Relaxed surfaces of Ti6Li3B14 (R-3m)

Miller indices refer to the conventional cell with roughly a = 3.0 Å, c = 84.0 Å. A slab's termination, or an adsorbate's site, needn't be the most stable one. Unless it was free, the lattice is the bulk crystal's, which may come from another functional.

A (0001) slab with B14Li2Ti6 beyond the crystal's formula (B28Li5Ti12), relaxed in r2SCAN:
45
Lattice="3.0255 0 0 -1.5128 2.6202 0 0 0 64.7554" pbc="T T F"
Li 0 0 7.444
B 1.513 0.873 8.858
B 0 1.747 8.858
Ti 0 0 10.438
B 1.513 0.873 12.051
B 0 1.747 12.051
Ti 0 0 13.661
B 1.513 0.873 15.271
B 0 1.747 15.271
Ti 0 0 16.881
B 1.513 0.873 18.491
B 0 1.747 18.491
Ti 0 0 20.1
B 1.513 0.873 21.71
B 0 1.747 21.71
Ti 0 0 23.321
B 1.513 0.873 24.93
B 0 1.747 24.93
Ti 0 0 26.539
B 1.513 0.873 28.119
B 0 1.747 28.118
Li 0 0 29.616
Li 1.513 0.873 32.378
Li 0 1.747 35.139
B 0 0 36.637
B 1.513 0.873 36.637
Ti 0 1.747 38.216
B 0 0 39.825
B 1.513 0.873 39.825
Ti 0 1.747 41.435
B 0 0 43.046
B 1.513 0.873 43.046
Ti 0 1.747 44.655
B 0 0 46.264
B 1.513 0.873 46.264
Ti 0 1.747 47.875
B 0 0 49.485
B 1.513 0.873 49.485
Ti 0 1.747 51.094
B 0 0 52.704
B 1.513 0.873 52.704
Ti 0 1.747 54.318
B 0 0 55.898
B 1.513 0.873 55.898
Li 0 1.747 57.311

A (0001) slab with Li beyond the crystal's formula (B14Li4Ti6), relaxed in r2SCAN:
24
Lattice="3.0255 0 0 -1.5128 2.6202 0 0 0 42.4943" pbc="T T F"
Li 0 0 7.418
Li 1.513 0.873 10.117
B 0 0 11.611
B 0 1.747 11.612
Ti 1.513 0.873 13.194
B 0 0 14.803
B 0 1.747 14.803
Ti 1.513 0.873 16.412
B 0 0 18.025
B 0 1.747 18.025
Ti 1.513 0.873 19.637
B 0 0 21.247
B 0 1.747 21.247
Ti 1.513 0.873 22.857
B 0 0 24.47
B 0 1.747 24.47
Ti 1.513 0.873 26.082
B 0 0 27.691
B 0 1.747 27.691
Ti 1.513 0.873 29.3
B 0 0 30.883
B 0 1.747 30.883
Li 1.513 0.873 32.377
Li 0 1.747 35.077
